Relaxed surfaces of MgPt42Ni21Ag8 (P3m1)

Miller indices refer to the conventional cell with roughly a = 5.5 Å, c = 39.7 Å. A slab's termination, or an adsorbate's site, needn't be the most stable one. Unless it was free, the lattice is the bulk crystal's, which may come from another functional.

A (0001) slab (8 Ag, 1 Mg, 21 Ni and 42 Pt atoms, net moment 5 μB), relaxed in RPBE with the first 56 atoms held:
72
Lattice="5.5643 0 0 -2.7821 4.8188 0 0 0 52.1306" pbc="T T F"
Ni 0 1.609 11.784
Ni 2.782 1.606 11.783
Ni -1.389 4.015 11.784
Ni 1.389 4.015 11.784
Pt 1.39 0.803 13.86
Pt 4.174 0.803 13.86
Pt 0 3.213 13.869
Pt 2.782 3.214 13.86
Pt 0 0 16.292
Pt -1.39 2.41 16.281
Pt 1.39 2.41 16.281
Pt 0 4.818 16.281
Ni 2.782 1.606 18.332
Ni 0 1.61 18.376
Ni -1.388 4.014 18.376
Ni 1.388 4.014 18.376
Pt 1.394 0.805 20.449
Pt 4.17 0.805 20.449
Pt 2.782 3.209 20.449
Pt 0 3.213 20.465
Mg 0 0 22.802
Pt 2.782 0.009 22.832
Pt 1.399 2.405 22.832
Pt 4.166 2.405 22.832
Ni 2.782 1.606 25.067
Pt 0 1.607 25.153
Pt -1.39 4.015 25.153
Pt 1.39 4.015 25.153
Ni 1.441 0.832 27.156
Ni 4.124 0.832 27.156
Ni 0 3.213 27.226
Ni 2.782 3.155 27.156
Pt 0 0 29.239
Pt 2.782 0.001 29.271
Pt 1.392 2.409 29.271
Pt 4.172 2.409 29.271
Pt 0 1.604 31.689
Pt 2.782 1.606 31.68
Pt -1.393 4.017 31.689
Pt 1.393 4.017 31.689
Ni 1.394 0.805 33.766
Ni 4.17 0.805 33.766
Ni 0 3.213 33.762
Ni 2.782 3.209 33.766
Pt 0 0 35.844
Pt 2.782 0 35.845
Pt -1.391 2.41 35.845
Pt 1.391 2.41 35.845
Pt 0 1.606 38.268
Pt 2.782 1.606 38.269
Pt -1.391 4.016 38.268
Pt 1.391 4.016 38.268
Ni 1.391 0.803 40.347
Ni 4.173 0.803 40.347
Ni 0 3.213 40.346
Ni 2.782 3.213 40.347
Ag 1.392 0.804 7.181
Ag 4.172 0.804 7.181
Ag 0 3.213 7.181
Ag 2.782 3.212 7.181
Pt 0 0 9.69
Pt 2.782 0 9.69
Pt -1.391 2.409 9.69
Pt 1.391 2.409 9.69
Pt 0 0 42.439
Pt 2.782 0 42.44
Pt -1.391 2.409 42.44
Pt 1.391 2.409 42.44
Ag 0 1.606 44.95
Ag 2.782 1.606 44.951
Ag -1.391 4.016 44.95
Ag 1.391 4.016 44.95

A (0001) slab with O added as an adsorbate (8 Ag, 1 Mg, 21 Ni, 1 O and 42 Pt atoms, net moment 6 μB), relaxed in RPBE with the first 64 atoms held:
73
Lattice="5.5643 0 0 -2.7821 4.8188 0 0 0 52.1306" pbc="T T F"
Ag 0 1.606 5.93
Ag 2.782 1.606 5.93
Ag -1.391 4.016 5.93
Ag 1.391 4.016 5.93
Pt 0 0 8.441
Pt 2.782 0 8.441
Pt -1.391 2.409 8.441
Pt 1.391 2.409 8.441
Ni 1.391 0.803 10.534
Ni 4.173 0.803 10.534
Ni 0 3.213 10.534
Ni 2.782 3.213 10.534
Pt 0 1.606 12.613
Pt 2.782 1.606 12.612
Pt -1.391 4.016 12.613
Pt 1.391 4.016 12.613
Pt 0 0 15.037
Pt 2.782 0 15.036
Pt -1.391 2.41 15.036
Pt 1.391 2.41 15.036
Ni 1.394 0.805 17.115
Ni 4.17 0.805 17.115
Ni 0 3.213 17.118
Ni 2.782 3.209 17.115
Pt 0 1.604 19.192
Pt 2.782 1.606 19.2
Pt -1.393 4.017 19.192
Pt 1.393 4.017 19.192
Pt 0 0 21.642
Pt 2.782 0.001 21.61
Pt 1.392 2.409 21.61
Pt 4.172 2.409 21.61
Ni 1.441 0.832 23.724
Ni 4.124 0.832 23.724
Ni 0 3.213 23.655
Ni 2.782 3.155 23.724
Pt 0 1.607 25.727
Pt -1.39 4.015 25.727
Pt 1.39 4.015 25.727
Ni 2.782 1.606 25.814
Pt 2.782 0.009 28.049
Pt 1.399 2.405 28.049
Pt 4.166 2.405 28.049
Mg 0 0 28.079
Pt 1.394 0.805 30.432
Pt 4.17 0.805 30.432
Pt 0 3.213 30.416
Pt 2.782 3.209 30.432
Ni 0 1.61 32.504
Ni 2.782 1.606 32.548
Ni -1.388 4.014 32.504
Ni 1.388 4.014 32.504
Pt 0 0 34.589
Pt -1.39 2.41 34.6
Pt 1.39 2.41 34.6
Pt 0 4.818 34.6
Pt 1.39 0.803 37.021
Pt 4.174 0.803 37.021
Pt 0 3.213 37.012
Pt 2.782 3.214 37.021
Ni 0 1.609 39.097
Ni 2.782 1.606 39.097
Ni -1.389 4.015 39.097
Ni 1.389 4.015 39.097
Pt 0 0.005 41.162
Pt -1.386 2.406 41.161
Pt 1.386 2.406 41.161
Pt 2.782 0 41.295
Ag 2.782 3.214 43.577
Ag 1.415 0.791 43.729
Ag 4.15 0.792 43.729
Ag 0 3.243 43.73
O 0.001 1.609 45.125

A (0001) slab with O added as an adsorbate (8 Ag, 1 Mg, 21 Ni, 1 O and 42 Pt atoms, net moment 6 μB), relaxed in RPBE with the first 64 atoms held:
73
Lattice="5.5643 0 0 -2.7821 4.8188 0 0 0 52.1306" pbc="T T F"
Ag 1.392 0.804 5.931
Ag 4.172 0.804 5.931
Ag 0 3.213 5.931
Ag 2.782 3.212 5.931
Pt 0 0 8.44
Pt 2.782 0 8.44
Pt -1.391 2.409 8.44
Pt 1.391 2.409 8.44
Ni 0 1.609 10.534
Ni 2.782 1.606 10.533
Ni -1.389 4.015 10.534
Ni 1.389 4.015 10.534
Pt 1.39 0.803 12.61
Pt 4.174 0.803 12.61
Pt 0 3.213 12.619
Pt 2.782 3.214 12.61
Pt 0 0 15.042
Pt -1.39 2.41 15.031
Pt 1.39 2.41 15.031
Pt 0 4.818 15.031
Ni 0 1.61 17.126
Ni 2.782 1.606 17.082
Ni -1.388 4.014 17.126
Ni 1.388 4.014 17.126
Pt 1.394 0.805 19.199
Pt 4.17 0.805 19.199
Pt 0 3.213 19.215
Pt 2.782 3.209 19.199
Mg 0 0 21.552
Pt 2.782 0.009 21.582
Pt 1.399 2.405 21.582
Pt 4.166 2.405 21.582
Ni 2.782 1.606 23.817
Pt 0 1.607 23.903
Pt -1.39 4.015 23.903
Pt 1.39 4.015 23.903
Ni 1.441 0.832 25.906
Ni 4.124 0.832 25.906
Ni 2.782 3.155 25.906
Ni 0 3.213 25.976
Pt 0 0 27.989
Pt 2.782 0.001 28.021
Pt 1.392 2.409 28.021
Pt 4.172 2.409 28.021
Pt 0 1.604 30.439
Pt 2.782 1.606 30.43
Pt -1.393 4.017 30.439
Pt 1.393 4.017 30.439
Ni 1.394 0.805 32.516
Ni 4.17 0.805 32.516
Ni 0 3.213 32.512
Ni 2.782 3.209 32.516
Pt 0 0 34.594
Pt 2.782 0 34.595
Pt -1.391 2.41 34.595
Pt 1.391 2.41 34.595
Pt 0 1.606 37.018
Pt 2.782 1.606 37.019
Pt -1.391 4.016 37.018
Pt 1.391 4.016 37.018
Ni 1.391 0.803 39.097
Ni 4.173 0.803 39.097
Ni 0 3.213 39.096
Ni 2.782 3.213 39.097
Pt -1.386 2.412 41.16
Pt 1.387 2.412 41.16
Pt 0 4.813 41.16
Pt 0 0 41.293
Ag 2.783 1.607 43.576
Ag 0 1.579 43.726
Ag -1.414 4.03 43.726
Ag 1.415 4.03 43.728
O 0 3.212 45.122

A (0001) slab with O added as an adsorbate (8 Ag, 1 Mg, 21 Ni, 1 O and 42 Pt atoms, net moment 5.9 μB), relaxed in RPBE with the first 64 atoms held:
73
Lattice="5.5643 0 0 -2.7821 4.8188 0 0 0 52.1306" pbc="T T F"
Ag 0 1.606 5.93
Ag 2.782 1.606 5.93
Ag -1.391 4.016 5.93
Ag 1.391 4.016 5.93
Pt 0 0 8.441
Pt 2.782 0 8.441
Pt -1.391 2.409 8.441
Pt 1.391 2.409 8.441
Ni 1.391 0.803 10.534
Ni 4.173 0.803 10.534
Ni 0 3.213 10.534
Ni 2.782 3.213 10.534
Pt 0 1.606 12.613
Pt 2.782 1.606 12.612
Pt -1.391 4.016 12.613
Pt 1.391 4.016 12.613
Pt 0 0 15.037
Pt 2.782 0 15.036
Pt -1.391 2.41 15.036
Pt 1.391 2.41 15.036
Ni 1.394 0.805 17.115
Ni 4.17 0.805 17.115
Ni 0 3.213 17.118
Ni 2.782 3.209 17.115
Pt 0 1.604 19.192
Pt 2.782 1.606 19.2
Pt -1.393 4.017 19.192
Pt 1.393 4.017 19.192
Pt 0 0 21.642
Pt 2.782 0.001 21.61
Pt 1.392 2.409 21.61
Pt 4.172 2.409 21.61
Ni 1.441 0.832 23.724
Ni 4.124 0.832 23.724
Ni 0 3.213 23.655
Ni 2.782 3.155 23.724
Pt 0 1.607 25.727
Pt -1.39 4.015 25.727
Pt 1.39 4.015 25.727
Ni 2.782 1.606 25.814
Pt 2.782 0.009 28.049
Pt 1.399 2.405 28.049
Pt 4.166 2.405 28.049
Mg 0 0 28.079
Pt 1.394 0.805 30.432
Pt 4.17 0.805 30.432
Pt 0 3.213 30.416
Pt 2.782 3.209 30.432
Ni 0 1.61 32.504
Ni 2.782 1.606 32.548
Ni -1.388 4.014 32.504
Ni 1.388 4.014 32.504
Pt 0 0 34.589
Pt -1.39 2.41 34.6
Pt 1.39 2.41 34.6
Pt 0 4.818 34.6
Pt 1.39 0.803 37.021
Pt 4.174 0.803 37.021
Pt 0 3.213 37.012
Pt 2.782 3.214 37.021
Ni 0 1.609 39.097
Ni 2.782 1.606 39.097
Ni -1.389 4.015 39.097
Ni 1.389 4.015 39.097
Pt 0 0 41.156
Pt 2.782 0.007 41.201
Pt 1.397 2.406 41.201
Pt 4.167 2.406 41.201
Ag 1.408 0.813 43.711
Ag 4.156 0.813 43.711
Ag 0 3.213 43.655
Ag 2.782 3.193 43.711
O 0 0 45.143

A (0001) slab with O2H added as an adsorbate (8 Ag, 1 H, 1 Mg, 21 Ni, 2 O and 42 Pt atoms, net moment 6 μB), relaxed in RPBE with the first 64 atoms held:
75
Lattice="5.5643 0 0 -2.7821 4.8188 0 0 0 52.1306" pbc="T T F"
Ag 0 1.606 5.93
Ag 2.782 1.606 5.93
Ag -1.391 4.016 5.93
Ag 1.391 4.016 5.93
Pt 0 0 8.441
Pt 2.782 0 8.441
Pt -1.391 2.409 8.441
Pt 1.391 2.409 8.441
Ni 1.391 0.803 10.534
Ni 4.173 0.803 10.534
Ni 0 3.213 10.534
Ni 2.782 3.213 10.534
Pt 0 1.606 12.613
Pt 2.782 1.606 12.612
Pt -1.391 4.016 12.613
Pt 1.391 4.016 12.613
Pt 0 0 15.037
Pt 2.782 0 15.036
Pt -1.391 2.41 15.036
Pt 1.391 2.41 15.036
Ni 1.394 0.805 17.115
Ni 4.17 0.805 17.115
Ni 0 3.213 17.118
Ni 2.782 3.209 17.115
Pt 0 1.604 19.192
Pt 2.782 1.606 19.2
Pt -1.393 4.017 19.192
Pt 1.393 4.017 19.192
Pt 0 0 21.642
Pt 2.782 0.001 21.61
Pt 1.392 2.409 21.61
Pt 4.172 2.409 21.61
Ni 1.441 0.832 23.724
Ni 4.124 0.832 23.724
Ni 0 3.213 23.655
Ni 2.782 3.155 23.724
Pt 0 1.607 25.727
Pt -1.39 4.015 25.727
Pt 1.39 4.015 25.727
Ni 2.782 1.606 25.814
Pt 2.782 0.009 28.049
Pt 1.399 2.405 28.049
Pt 4.166 2.405 28.049
Mg 0 0 28.079
Pt 1.394 0.805 30.432
Pt 4.17 0.805 30.432
Pt 0 3.213 30.416
Pt 2.782 3.209 30.432
Ni 0 1.61 32.504
Ni 2.782 1.606 32.548
Ni -1.388 4.014 32.504
Ni 1.388 4.014 32.504
Pt 0 0 34.589
Pt -1.39 2.41 34.6
Pt 1.39 2.41 34.6
Pt 0 4.818 34.6
Pt 1.39 0.803 37.021
Pt 4.174 0.803 37.021
Pt 0 3.213 37.012
Pt 2.782 3.214 37.021
Ni 0 1.609 39.097
Ni 2.782 1.606 39.097
Ni -1.389 4.015 39.097
Ni 1.389 4.015 39.097
Pt 2.782 0.005 41.227
Pt -1.385 2.402 41.178
Pt 1.385 2.402 41.178
Pt -2.782 4.818 41.168
Ag 2.782 3.169 43.566
Ag 1.399 0.765 43.731
Ag 4.171 0.766 43.724
Ag -0.001 3.198 43.667
O 0.002 0.863 45.628
O 0.095 2.255 46.144
H -0.732 2.312 46.663

A (0001) slab with O2H added as an adsorbate (8 Ag, 1 H, 1 Mg, 21 Ni, 2 O and 42 Pt atoms, net moment 5.8 μB), relaxed in RPBE with the first 64 atoms held:
75
Lattice="5.5643 0 0 -2.7821 4.8188 0 0 0 52.1306" pbc="T T F"
Ag 1.392 0.804 5.931
Ag 4.172 0.804 5.931
Ag 0 3.213 5.931
Ag 2.782 3.212 5.931
Pt 0 0 8.44
Pt 2.782 0 8.44
Pt -1.391 2.409 8.44
Pt 1.391 2.409 8.44
Ni 0 1.609 10.534
Ni 2.782 1.606 10.533
Ni -1.389 4.015 10.534
Ni 1.389 4.015 10.534
Pt 1.39 0.803 12.61
Pt 4.174 0.803 12.61
Pt 0 3.213 12.619
Pt 2.782 3.214 12.61
Pt 0 0 15.042
Pt -1.39 2.41 15.031
Pt 1.39 2.41 15.031
Pt 0 4.818 15.031
Ni 0 1.61 17.126
Ni 2.782 1.606 17.082
Ni -1.388 4.014 17.126
Ni 1.388 4.014 17.126
Pt 1.394 0.805 19.199
Pt 4.17 0.805 19.199
Pt 0 3.213 19.215
Pt 2.782 3.209 19.199
Mg 0 0 21.552
Pt 2.782 0.009 21.582
Pt 1.399 2.405 21.582
Pt 4.166 2.405 21.582
Ni 2.782 1.606 23.817
Pt 0 1.607 23.903
Pt -1.39 4.015 23.903
Pt 1.39 4.015 23.903
Ni 1.441 0.832 25.906
Ni 4.124 0.832 25.906
Ni 2.782 3.155 25.906
Ni 0 3.213 25.976
Pt 0 0 27.989
Pt 2.782 0.001 28.021
Pt 1.392 2.409 28.021
Pt 4.172 2.409 28.021
Pt 0 1.604 30.439
Pt 2.782 1.606 30.43
Pt -1.393 4.017 30.439
Pt 1.393 4.017 30.439
Ni 1.394 0.805 32.516
Ni 4.17 0.805 32.516
Ni 0 3.213 32.512
Ni 2.782 3.209 32.516
Pt 0 0 34.594
Pt 2.782 0 34.595
Pt -1.391 2.41 34.595
Pt 1.391 2.41 34.595
Pt 0 1.606 37.018
Pt 2.782 1.606 37.019
Pt -1.391 4.016 37.018
Pt 1.391 4.016 37.018
Ni 1.391 0.803 39.097
Ni 4.173 0.803 39.097
Ni 0 3.213 39.096
Ni 2.782 3.213 39.097
Pt 0.005 0.003 41.225
Pt -1.391 2.409 41.167
Pt 1.383 2.412 41.178
Pt -0.002 4.811 41.177
Ag 2.748 1.586 43.565
Ag -0.026 1.582 43.727
Ag -1.421 4 43.717
Ag 1.382 4.011 43.664
O -0.634 2.846 45.621
O 0.619 3.461 46.142
H 0.251 4.204 46.66
